Relaxed crystal structures

Sr3Hf2O7 (Cmc21), relaxed in r2SCAN:
{"group": "Cmc2_1", "cell": {"a": 20.889, "b": 5.795, "c": 5.779}, "sites": [["Sr", "4a", 0, 0.2525, 0.024], ["Sr", "8b", 0.1885, 0.2608, 0.9781], ["Hf", "8b", 0.0987, 0.2486, 0.4999], ["O", "4a", 0, 0.1871, 0.4878], ["O", "8b", 0.1967, 0.3064, 0.5157], ["O", "8b", 0.0857, 0.4679, 0.7831], ["O", "8b", 0.1095, 0.0337, 0.2166]]}

Sr2Pa2O7 (P21), relaxed in r2SCAN:
{"group": "P2_1", "cell": {"a": 8.45, "b": 6.014, "c": 14.816, "beta": 98.18}, "sites": [["Sr", "2a", 0.2751, 0.2258, 0.1046], ["Sr", "2a", 0.7811, 0.2327, 0.1212], ["Sr", "2a", 0.3608, 0.7229, 0.4411], ["Sr", "2a", 0.8583, 0.75, 0.4342], ["Pa", "2a", 0.024, 0.7295, 0.1063], ["Pa", "2a", 0.5287, 0.7285, 0.1057], ["Pa", "2a", 0.0791, 0.2401, 0.3174], ["Pa", "2a", 0.5781, 0.2366, 0.3153], ["O", "2a", 0.9523, 0.441, 0.0147], ["O", "2a", 0.5562, 0.4403, 0.0141], ["O", "2a", 0.0684, 0.03, 0.1806], ["O", "2a", 0.5206, 0.0296, 0.1804], ["O", "2a", -0.007, 0.4992, 0.2086], ["O", "2a", 0.6107, 0.4975, 0.2068], ["O", "2a", 0.0943, 0.4746, 0.4227], ["O", "2a", 0.6162, 0.4703, 0.4172], ["O", "2a", 0.1252, 0.9953, 0.413], ["O", "2a", 0.5834, 0.9909, 0.4146], ["O", "2a", 0.2752, 0.64, 0.1019], ["O", "2a", 0.7692, 0.8227, 0.077], ["O", "2a", 0.3206, 0.3032, 0.2852], ["O", "2a", 0.8248, 0.1467, 0.2995]]}

SrAl2O4 (P21), relaxed in r2SCANh:
{"group": "P2_1", "cell": {"a": 8.425, "b": 8.788, "c": 5.153, "beta": 93.51}, "sites": [["Sr", "2a", 0.4899, 0, 0.2519], ["Sr", "2a", 0.0306, 0.9929, 0.1986], ["Al", "2a", 0.1901, 0.8307, 0.7114], ["Al", "2a", 0.8001, 0.8381, 0.7288], ["Al", "2a", 0.7082, 0.668, 0.2223], ["Al", "2a", 0.68, 0.1698, 0.8004], ["O", "2a", 0.2637, 0.1711, 0.437], ["O", "2a", 0.7316, 0.3156, 0.592], ["O", "2a", 0.3282, 0.4901, 0.3434], ["O", "2a", 0.2679, 0.9833, 0.898], ["O", "2a", 0.1712, 0.2939, 0.9378], ["O", "2a", 0.2061, 0.6652, 0.9018], ["O", "2a", 0.4868, 0.2178, 0.8818], ["O", "2a", 0.9919, 0.8865, 0.6463]]}

SrZrO3 (R-3c), relaxed in r2SCAN:
{"group": "R-3c", "cell": {"a": 5.837, "c": 14.178}, "sites": [["Sr", "6a", 0, 0, 0.25], ["Zr", "6b", 0, 0, 0], ["O", "18e", 0.4324, 0, 0.25]]}

SrHf2O5 (Amm2), relaxed in r2SCAN:
{"group": "Amm2", "cell": {"a": 4.056, "b": 13.186, "c": 4.103}, "sites": [["Sr", "2a", 0, 0, 0], ["Hf", "4e", 0.5, 0.155, 0.466], ["O", "2b", 0.5, 0, 0.3846], ["O", "4d", 0, 0.1309, 0.4927], ["O", "4e", 0.5, 0.1806, 0.9675]]}

Sr3Lu4O9 (R3), relaxed in r2SCAN:
{"group": "R3", "cell": {"a": 5.86, "c": 24.741}, "sites": [["Sr", "3a", 0, 0, 0.979], ["Sr", "3a", 0, 0, 0.407], ["Sr", "3a", 0, 0, 0.5805], ["Lu", "3a", 0, 0, 0.7129], ["Lu", "3a", 0, 0, 0.277], ["Lu", "3a", 0, 0, 0.1502], ["Lu", "3a", 0, 0, 0.8378], ["O", "9b", 0.5868, 0.0026, 0.9945], ["O", "9b", 0.7294, 0.6487, 0.1074], ["O", "9b", 0.0905, 0.3416, 0.8868]]}

Sr2Sc2O5 (Ima2), relaxed in r2SCAN:
{"group": "Ima2", "cell": {"a": 15.676, "b": 5.95, "c": 5.746}, "sites": [["Sr", "8c", 0.1063, 0.0253, 0.5], ["Sc", "4a", 0, 0, 0.0085], ["Sc", "4b", 0.25, 0.9306, 0.9617], ["O", "8c", 0.9878, 0.2537, 0.2573], ["O", "8c", 0.1388, 0.0648, 0.0313], ["O", "4b", 0.25, 0.8723, 0.6156]]}
